Relaxed structures from a DFT study of Sn on Si's site at the perfect 60° dislocation in Si (Fd-3m)

They can include metastable forms and reference structures, such as a clean host or a free molecule. Learned potentials proposed many of the starting structures, and made any amorphous part.

The defect in the dipole's cell (Si575Sn, charge -2), relaxed in r2SCAN:
576
Lattice="18.2425 -18.9558 -1.0481 21.6862 18.9558 0.6063 0 0 15.3992" pbc="T T T"
Si 23.82 -0.395 -0.183
Si 25.957 0.456 -0.19
Si 17.618 -2.764 -0.063
Si 19.842 -16.201 0.007
Si 22.116 -15.395 0.02
Si 20.05 -6.721 0.049
Si 22.261 -5.922 0.048
Si 15.469 -3.601 0.005
Si 22.102 -3.557 -0.035
Si 24.309 -2.732 -0.017
Si 15.519 -15.434 0.064
Si 15.657 -13.085 0.132
Si 22.282 -13.032 0.069
Si 24.549 -12.273 0.11
Si 17.86 -12.25 0.086
Si 17.897 -9.892 0.104
Si 24.59 -9.885 0.107
Si 20.107 -9.083 0.08
Si 13.495 -6.837 0.143
Si 26.83 -6.682 0.122
Si 15.637 -5.954 0.085
Sn 29.141 -3.264 0.122
Si 11.284 -3.18 0.141
Si 13.542 -9.156 0.173
Si 26.84 -9.096 0.167
Si 29.101 -5.906 0.188
Si 11.341 -9.885 0.34
Si 10.879 -0.931 0.327
Si 31.728 -2.587 0.363
Si 32.3 -0.282 0.448
Si 9.117 -6.139 0.48
Si 38.805 -0.434 0.51
Si 34.562 0.412 0.514
Si 6.9 -6.776 0.603
Si 9.127 -3.852 0.587
Si 34.988 2.739 0.726
Si 4.964 -2.734 0.753
Si 30.806 3.84 0.894
Si 33.034 6.763 0.877
Si 5.417 -0.401 0.966
Si 7.692 0.317 1.034
Si 1.141 0.419 0.97
Si 30.816 6.127 0.999
Si 8.398 2.623 1.131
Si 28.592 9.873 1.14
Si 29.058 0.905 1.155
Si 28.651 3.157 1.338
Si 10.836 3.288 1.34
Si 10.841 5.74 1.295
Si 26.439 6.822 1.337
Si 13.086 9.048 1.314
Si 26.392 9.142 1.307
Si 24.283 13.077 1.348
Si 17.673 5.906 1.433
Si 24.294 5.944 1.397
Si 13.092 6.625 1.359
Si 19.884 6.706 1.432
Si 19.829 9.068 1.401
Si 15.338 9.851 1.374
Si 22.038 9.881 1.376
Si 15.388 12.243 1.372
Si 22.079 12.239 1.394
Si 17.655 13.011 1.412
Si 24.431 15.429 1.416
Si 15.619 2.719 1.495
Si 22.31 2.751 1.543
Si 17.827 3.541 1.515
Si 24.458 3.593 1.478
Si 17.832 15.375 1.462
Si 20.105 16.186 1.474
Si 13.968 -0.461 1.672
Si 20.536 -0.412 1.727
Si 16.108 0.382 1.661
Si 22.712 0.409 1.735
Si 27.167 -0.252 1.782
Si 18.781 -15.397 1.945
Si 18.749 -3.569 1.878
Si 14.366 -2.812 1.924
Si 20.933 -2.76 1.868
Si 16.552 -16.246 1.969
Si 18.947 -13.039 2.001
Si 21.18 -12.232 1.996
Si 21.226 -9.866 2.005
Si 16.799 -9.101 2.035
Si 23.462 -9.076 2.022
Si 16.736 -6.748 2.01
Si 23.422 -6.696 1.984
Si 18.92 -5.929 1.966
Si 25.657 -5.882 2.023
Si 12.352 -3.908 2.045
Si 25.512 -3.494 1.961
Si 14.59 -12.27 2.066
Si 14.615 -9.932 2.094
Si 27.975 -9.93 2.113
Si 12.429 -6.191 2.121
Si 27.701 -2.551 2.123
Si 30.238 -6.663 2.153
Si 32.518 -5.894 2.244
Si 10.236 -9.164 2.304
Si 32.691 -3.508 2.311
Si 31.191 0.708 2.267
Si 10.221 -6.862 2.365
Si 35.013 -2.772 2.363
Si 35.53 -0.442 2.44
Si 8.106 -2.945 2.547
Si 37.788 0.376 2.458
Si 5.85 -5.952 2.551
Si 5.915 -3.623 2.647
Si 33.979 3.604 2.67
Si 10.832 -0.898 2.773
Si 31.768 2.935 2.759
Si 34.068 5.937 2.773
Si 2.184 -0.393 2.897
Si 4.463 0.419 2.936
Si 8.553 -0.661 2.955
Si 4.961 2.749 2.993
Si 29.721 6.83 2.975
Si 29.695 9.134 3.035
Si 7.3 3.471 3.059
Si 7.424 5.858 3.092
Si 27.554 6.051 3.242
Si 9.709 6.595 3.198
Si 11.968 9.874 3.234
Si 25.301 9.943 3.226
Si 12.143 2.621 3.321
Si 14.283 5.867 3.306
Si 16.516 6.683 3.345
Si 23.187 6.734 3.32
Si 16.475 9.061 3.309
Si 23.129 9.088 3.295
Si 18.711 9.852 3.326
Si 18.761 12.218 3.335
Si 25.328 12.271 3.258
Si 20.995 13.029 3.33
Si 25.553 2.822 3.429
Si 14.391 3.486 3.383
Si 21.174 3.559 3.448
Si 27.652 3.725 3.37
Si 21.005 5.916 3.364
Si 21.174 15.386 3.389
Si 23.408 16.23 3.37
Si 12.68 0.301 3.499
Si 18.991 2.746 3.462
Si 17.217 -0.427 3.629
Si 19.38 0.399 3.623
Si 23.922 -0.384 3.685
Si 26.079 0.52 3.702
Si 15.479 -3.605 3.85
Si 22.09 -3.552 3.822
Si 17.627 -2.77 3.794
Si 24.298 -2.737 3.848
Si 19.846 -16.195 3.859
Si 15.493 -15.44 3.9
Si 22.117 -15.383 3.87
Si 22.286 -13.022 3.919
Si 17.855 -12.254 3.934
Si 20.105 -9.084 3.928
Si 20.049 -6.72 3.895
Si 15.636 -5.96 3.94
Si 22.261 -5.919 3.896
Si 11.206 -2.999 3.854
Si 15.647 -13.085 3.971
Si 24.553 -12.259 3.957
Si 17.894 -9.894 3.953
Si 24.598 -9.869 3.955
Si 26.851 -9.075 4.015
Si 13.507 -6.876 4.048
Si 26.84 -6.651 3.971
Si 29.086 -5.764 4.029
Si 29.074 -3.307 4.01
Si 13.546 -9.187 4.052
Si 11.339 -9.909 4.196
Si 31.512 -2.641 4.189
Si 32.083 -0.308 4.208
Si 9.126 -6.093 4.318
Si 34.427 0.401 4.324
Si 6.91 -6.749 4.444
Si 9.119 -3.793 4.411
Si 38.82 -0.44 4.369
Si 4.989 -2.736 4.621
Si 34.95 2.725 4.56
Si 33.025 6.737 4.736
Si 1.131 0.428 4.817
Si 30.815 3.782 4.769
Si 5.519 -0.413 4.858
Si 30.808 6.082 4.862
Si 7.862 0.295 4.972
Si 8.43 2.628 4.993
Si 28.595 9.897 4.984
Si 26.427 6.862 5.132
Si 26.389 9.174 5.127
Si 10.85 3.294 5.199
Si 10.846 5.742 5.151
Si 24.293 5.956 5.244
Si 13.096 6.62 5.215
Si 13.09 9.038 5.174
Si 15.338 9.848 5.227
Si 22.038 9.882 5.227
Si 15.387 12.239 5.226
Si 22.081 12.241 5.247
Si 24.289 13.072 5.21
Si 15.608 2.72 5.342
Si 28.727 2.985 5.323
Si 24.444 3.605 5.338
Si 17.67 5.903 5.285
Si 19.882 6.704 5.285
Si 19.829 9.068 5.253
Si 17.655 13.005 5.265
Si 17.846 15.365 5.324
Si 24.448 15.427 5.281
Si 20.11 16.182 5.329
Si 22.301 2.757 5.387
Si 17.823 3.536 5.366
Si 13.834 -0.506 5.495
Si 16.002 0.372 5.496
Si 20.546 -0.413 5.558
Si 22.709 0.413 5.552
Si 18.748 -3.574 5.735
Si 20.928 -2.76 5.723
Si 27.251 -0.312 5.683
Si 16.534 -16.243 5.81
Si 18.771 -15.4 5.792
Si 21.178 -12.234 5.846
Si 23.417 -6.701 5.835
Si 18.926 -5.932 5.817
Si 12.279 -3.741 5.808
Si 25.537 -3.504 5.797
Si 14.366 -2.815 5.761
Si 18.942 -13.042 5.85
Si 14.607 -12.285 5.922
Si 21.224 -9.868 5.855
Si 16.804 -9.1 5.886
Si 23.46 -9.079 5.872
Si 16.743 -6.745 5.861
Si 12.38 -6.066 5.937
Si 25.651 -5.887 5.875
Si 27.787 -2.636 5.877
Si 14.632 -9.957 5.954
Si 27.976 -9.918 5.96
Si 30.226 -6.617 5.983
Si 10.239 -9.146 6.144
Si 32.511 -5.878 6.089
Si 32.639 -3.488 6.123
Si 10.213 -6.842 6.204
Si 34.981 -2.765 6.189
Si 35.481 -0.433 6.246
Si 31.383 0.648 6.224
Si 37.76 0.379 6.285
Si 5.868 -5.948 6.407
Si 8.169 -2.945 6.421
Si 29.103 0.884 6.405
Si 5.961 -3.616 6.511
Si 34.02 3.611 6.533
Si 31.828 2.932 6.632
Si 34.084 5.94 6.628
Si 2.165 -0.388 6.728
Si 4.424 0.433 6.745
Si 4.962 2.756 6.835
Si 29.712 6.85 6.814
Si 8.755 -0.72 6.913
Si 7.301 3.489 6.899
Si 7.425 5.872 6.937
Si 29.698 9.152 6.875
Si 9.71 6.607 7.046
Si 27.582 3.894 7.134
Si 27.505 6.177 7.059
Si 23.134 9.093 7.146
Si 11.961 9.903 7.069
Si 25.319 9.918 7.086
Si 25.347 12.257 7.114
Si 12.146 2.589 7.18
Si 14.388 3.474 7.239
Si 14.28 5.857 7.161
Si 21.012 5.915 7.214
Si 16.512 6.678 7.197
Si 23.194 6.742 7.171
Si 16.474 9.057 7.16
Si 18.709 9.849 7.177
Si 18.757 12.214 7.187
Si 20.991 13.025 7.181
Si 21.169 15.382 7.241
Si 23.395 16.234 7.214
Si 18.992 2.746 7.312
Si 25.565 2.802 7.256
Si 21.176 3.555 7.301
Si 17.213 -0.423 7.444
Si 12.743 0.274 7.425
Si 23.823 -0.398 7.517
Si 19.389 0.399 7.452
Si 25.962 0.45 7.508
Si 17.612 -2.765 7.637
Si 19.844 -16.199 7.706
Si 22.119 -15.39 7.719
Si 20.048 -6.722 7.748
Si 22.258 -5.923 7.747
Si 15.464 -3.601 7.705
Si 22.1 -3.558 7.664
Si 24.309 -2.736 7.683
Si 15.507 -15.442 7.764
Si 15.653 -13.09 7.832
Si 22.287 -13.027 7.769
Si 17.857 -12.253 7.786
Si 24.555 -12.262 7.81
Si 17.896 -9.894 7.804
Si 24.599 -9.87 7.807
Si 20.105 -9.084 7.78
Si 13.494 -6.837 7.843
Si 26.844 -6.647 7.82
Si 15.636 -5.954 7.784
Si 29.098 -3.305 7.837
Si 11.285 -3.18 7.841
Si 13.542 -9.156 7.872
Si 26.852 -9.072 7.866
Si 29.094 -5.76 7.885
Si 11.341 -9.885 8.04
Si 10.879 -0.931 8.028
Si 31.54 -2.638 8.05
Si 32.246 -0.331 8.145
Si 9.117 -6.139 8.18
Si 38.804 -0.434 8.21
Si 34.522 0.387 8.214
Si 6.9 -6.776 8.302
Si 9.127 -3.852 8.286
Si 34.974 2.721 8.426
Si 4.968 -2.734 8.453
Si 30.807 3.84 8.593
Si 33.034 6.764 8.577
Si 5.42 -0.4 8.665
Si 7.694 0.318 8.733
Si 1.14 0.421 8.67
Si 30.817 6.127 8.699
Si 8.399 2.623 8.831
Si 28.592 9.873 8.839
Si 29.057 0.916 8.852
Si 28.65 3.165 9.038
Si 10.837 3.289 9.04
Si 10.841 5.742 8.995
Si 26.439 6.823 9.037
Si 13.084 9.054 9.013
Si 26.392 9.142 9.007
Si 24.284 13.076 9.047
Si 17.674 5.906 9.133
Si 24.294 5.947 9.093
Si 13.091 6.629 9.059
Si 19.885 6.705 9.132
Si 19.83 9.067 9.101
Si 15.336 9.854 9.074
Si 22.038 9.881 9.077
Si 15.381 12.247 9.071
Si 22.08 12.238 9.095
Si 17.65 13.012 9.112
Si 24.437 15.428 9.115
Si 15.62 2.716 9.194
Si 22.309 2.751 9.241
Si 17.826 3.541 9.215
Si 24.456 3.597 9.169
Si 17.822 15.376 9.161
Si 20.099 16.186 9.174
Si 13.967 -0.462 9.373
Si 20.533 -0.412 9.424
Si 16.107 0.381 9.361
Si 22.71 0.408 9.431
Si 27.188 -0.286 9.452
Si 18.778 -15.397 9.643
Si 18.743 -3.571 9.575
Si 25.541 -3.494 9.639
Si 14.364 -2.812 9.626
Si 20.924 -2.761 9.561
Si 16.549 -16.248 9.667
Si 18.947 -13.039 9.699
Si 21.18 -12.231 9.695
Si 21.227 -9.866 9.704
Si 16.798 -9.102 9.734
Si 23.462 -9.075 9.721
Si 16.734 -6.749 9.71
Si 23.421 -6.696 9.683
Si 18.918 -5.93 9.665
Si 25.654 -5.88 9.72
Si 12.351 -3.909 9.746
Si 27.785 -2.606 9.68
Si 14.589 -12.271 9.765
Si 14.615 -9.933 9.793
Si 27.976 -9.923 9.809
Si 30.226 -6.625 9.836
Si 12.428 -6.191 9.821
Si 32.512 -5.888 9.945
Si 10.235 -9.163 10.004
Si 32.639 -3.504 9.984
Si 34.981 -2.771 10.047
Si 31.183 0.706 9.966
Si 10.221 -6.862 10.065
Si 35.519 -0.446 10.134
Si 8.107 -2.945 10.247
Si 37.78 0.375 10.153
Si 5.85 -5.952 10.251
Si 5.917 -3.624 10.347
Si 33.976 3.603 10.368
Si 10.833 -0.899 10.474
Si 31.768 2.932 10.458
Si 34.067 5.935 10.472
Si 2.186 -0.393 10.594
Si 4.464 0.42 10.633
Si 8.554 -0.662 10.654
Si 4.963 2.751 10.691
Si 29.721 6.83 10.674
Si 29.695 9.134 10.735
Si 7.301 3.473 10.757
Si 7.426 5.862 10.791
Si 27.554 6.052 10.943
Si 9.71 6.6 10.896
Si 11.961 9.897 10.92
Si 25.302 9.943 10.926
Si 12.144 2.62 11.02
Si 14.284 5.864 11.001
Si 16.516 6.683 11.044
Si 23.188 6.732 11.02
Si 16.476 9.062 11.007
Si 23.13 9.086 10.995
Si 18.712 9.851 11.024
Si 18.761 12.217 11.032
Si 25.329 12.27 10.958
Si 20.995 13.028 11.029
Si 25.555 2.819 11.109
Si 14.392 3.484 11.081
Si 21.175 3.558 11.147
Si 27.654 3.725 11.072
Si 21.006 5.916 11.063
Si 21.178 15.385 11.083
Si 23.411 16.23 11.066
Si 12.68 0.301 11.199
Si 18.992 2.745 11.161
Si 17.217 -0.428 11.329
Si 19.38 0.398 11.322
Si 23.92 -0.384 11.377
Si 26.079 0.517 11.365
Si 22.089 -3.553 11.504
Si 17.627 -2.77 11.494
Si 24.296 -2.737 11.52
Si 19.846 -16.196 11.556
Si 15.492 -15.44 11.598
Si 22.117 -15.383 11.568
Si 22.286 -13.022 11.617
Si 17.855 -12.254 11.633
Si 20.105 -9.084 11.627
Si 20.049 -6.72 11.595
Si 15.636 -5.961 11.64
Si 22.261 -5.92 11.594
Si 15.48 -3.606 11.55
Si 29.075 -3.309 11.645
Si 11.207 -3 11.556
Si 15.647 -13.086 11.669
Si 24.553 -12.259 11.656
Si 17.894 -9.894 11.652
Si 24.598 -9.869 11.654
Si 26.851 -9.075 11.714
Si 13.507 -6.877 11.747
Si 26.839 -6.651 11.667
Si 29.086 -5.765 11.731
Si 13.545 -9.188 11.752
Si 11.338 -9.909 11.895
Si 31.51 -2.641 11.892
Si 32.079 -0.308 11.907
Si 9.126 -6.093 12.018
Si 34.425 0.4 12.022
Si 6.91 -6.749 12.144
Si 9.119 -3.793 12.112
Si 38.821 -0.441 12.06
Si 4.989 -2.736 12.319
Si 34.949 2.724 12.258
Si 33.024 6.737 12.435
Si 1.132 0.428 12.512
Si 30.813 3.782 12.467
Si 5.519 -0.413 12.556
Si 30.807 6.081 12.561
Si 7.862 0.295 12.671
Si 8.43 2.628 12.691
Si 28.595 9.897 12.684
Si 10.846 5.742 12.848
Si 26.427 6.861 12.833
Si 26.389 9.173 12.828
Si 10.85 3.294 12.898
Si 24.296 5.949 12.941
Si 13.097 6.62 12.905
Si 13.091 9.037 12.855
Si 15.338 9.849 12.924
Si 22.039 9.88 12.927
Si 15.386 12.24 12.923
Si 22.081 12.24 12.945
Si 24.289 13.072 12.908
Si 15.609 2.719 13.041
Si 28.728 2.98 13.026
Si 24.449 3.596 13.03
Si 17.671 5.902 12.984
Si 19.883 6.703 12.984
Si 19.829 9.067 12.952
Si 17.655 13.004 12.96
Si 17.847 15.365 12.999
Si 24.448 15.427 12.979
Si 20.111 16.182 13.015
Si 22.303 2.756 13.085
Si 17.824 3.535 13.065
Si 13.835 -0.506 13.195
Si 16.003 0.371 13.196
Si 22.711 0.413 13.248
Si 20.548 -0.413 13.256
Si 18.755 -3.573 13.432
Si 20.937 -2.761 13.417
Si 27.698 -2.583 13.424
Si 27.226 -0.272 13.35
Si 16.537 -16.242 13.507
Si 18.773 -15.4 13.49
Si 18.942 -13.042 13.549
Si 21.177 -12.236 13.545
Si 23.417 -6.702 13.534
Si 18.928 -5.931 13.516
Si 12.28 -3.741 13.509
Si 25.5 -3.506 13.47
Si 14.368 -2.815 13.462
Si 14.607 -12.284 13.621
Si 21.223 -9.869 13.554
Si 16.804 -9.1 13.585
Si 23.459 -9.082 13.571
Si 16.744 -6.745 13.56
Si 12.381 -6.067 13.637
Si 25.652 -5.891 13.572
Si 14.633 -9.957 13.653
Si 27.976 -9.923 13.658
Si 30.239 -6.656 13.667
Si 10.239 -9.146 13.844
Si 32.517 -5.88 13.791
Si 32.688 -3.488 13.804
Si 10.213 -6.842 13.904
Si 35.014 -2.767 13.872
Si 35.492 -0.431 13.94
Si 31.386 0.649 13.924
Si 37.769 0.38 13.979
Si 5.867 -5.948 14.106
Si 8.167 -2.945 14.121
Si 29.102 0.873 14.107
Si 5.959 -3.615 14.211
Si 34.02 3.612 14.232
Si 31.827 2.935 14.331
Si 34.085 5.94 14.327
Si 2.163 -0.389 14.425
Si 4.423 0.431 14.444
Si 4.961 2.755 14.533
Si 29.712 6.85 14.514
Si 8.754 -0.72 14.612
Si 7.3 3.487 14.598
Si 7.424 5.869 14.636
Si 29.698 9.151 14.575
Si 9.709 6.603 14.744
Si 27.582 3.891 14.836
Si 27.506 6.175 14.759
Si 23.134 9.089 14.845
Si 11.97 9.879 14.756
Si 25.319 9.919 14.786
Si 25.346 12.257 14.814
Si 12.146 2.589 14.879
Si 14.388 3.475 14.936
Si 14.28 5.859 14.857
Si 21.013 5.915 14.914
Si 16.512 6.678 14.895
Si 23.196 6.737 14.87
Si 16.473 9.056 14.858
Si 18.708 9.849 14.875
Si 18.758 12.215 14.884
Si 20.991 13.025 14.879
Si 21.165 15.383 14.934
Si 23.393 16.234 14.911
Si 18.995 2.745 15.011
Si 25.562 2.804 14.958
Si 21.179 3.555 15.001
Si 17.216 -0.422 15.144
Si 12.743 0.274 15.124
Si 19.393 0.398 15.152
